Relaxed surfaces of ZnSb2 (Pna21)

Miller indices refer to the conventional cell with roughly a = 10.5 Å, b = 6.0 Å, c = 5.9 Å. A slab's termination, or an adsorbate's site, needn't be the most stable one. Unless it was free, the lattice is the bulk crystal's, which may come from another functional.

A (201) slab (24 Sb and 12 Zn atoms), relaxed in r2SCAN+rVV10 with the first 12 atoms held:
36
Lattice="5.9212 0 0 0 15.8207 0 0 0 24.0732" pbc="T T F"
Sb 1.375 4.356 11.066
Sb 1.586 12.266 11.066
Zn 0.575 1.864 11.236
Zn 2.386 9.775 11.236
Zn 5.346 6.083 11.534
Zn 3.536 13.994 11.534
Sb 2.434 0.387 12.405
Sb 0.527 8.297 12.405
Sb 3.487 4.745 12.859
Sb 5.395 12.655 12.859
Sb 4.546 2.12 13.007
Sb 4.336 10.03 13.007
Sb 1.25 1.014 6.696
Sb 1.71 8.924 6.696
Zn 0.854 6.725 7.712
Zn 2.106 14.635 7.712
Zn 3.138 2.207 8.023
Zn 5.744 10.117 8.023
Sb 2.476 4.768 8.47
Sb 0.484 12.679 8.47
Sb 5.427 1.24 8.92
Sb 3.455 9.15 8.92
Sb 4.543 6.542 9.091
Sb 4.338 14.452 9.091
Sb 1.382 0.005 15.024
Sb 1.578 7.916 15.024
Zn 2.215 5.381 15.086
Zn 0.746 13.292 15.086
Zn 5.216 1.557 15.503
Zn 3.666 9.467 15.503
Sb 0.261 3.943 16.007
Sb 2.7 11.854 16.007
Sb 4.32 5.671 16.847
Sb 4.562 13.581 16.847
Sb 3.395 0.341 16.931
Sb 5.487 8.252 16.931
